Relaxed structures: Cu11Sb3 with Au on 11 of 22 Cu sites and Zn on 2 of 6 Sb sites

The cell and atoms relaxed within their starting symmetry. The learned potential PET-MAD chose the sites of any additives.

The crystal (Au11Cu11Sb4Zn2), relaxed in r2SCAN:
28
Lattice="6.5439 0.0051 0.1966 0.7162 6.5988 0.2989 2.0969 2.06 10.6611" pbc="T T T"
Au 0.832 1.207 0.382
Au 4.431 3.892 0.806
Au 6.452 5.717 1.813
Cu 2.547 2.439 2.087
Au 3.551 6.351 2.18
Cu 6.59 3.095 2.33
Zn 0.732 0.79 3.143
Au 4.667 1.504 3.373
Zn 4.462 4.132 3.397
Au 1.836 4.517 3.562
Cu 2.345 2.171 4.729
Cu 6.452 2.891 4.839
Cu 3.451 6.301 4.81
Au 6.074 5.62 4.9
Cu 4.509 1.185 6.004
Au 4.111 3.835 5.968
Cu 7.808 7.211 6.154
Cu 8.046 4.486 6.425
Au 3.256 6.194 7.39
Au 6.336 2.673 7.451
Sb 2.525 2.302 7.732
Sb 6.227 5.847 7.958
Cu 4.328 4.073 8.765
Cu 8.365 4.676 9.157
Cu 7.989 7.168 9.559
Au 5.478 8.123 9.834
Sb 3.603 6.052 10.644
Sb 6.62 3.282 10.727
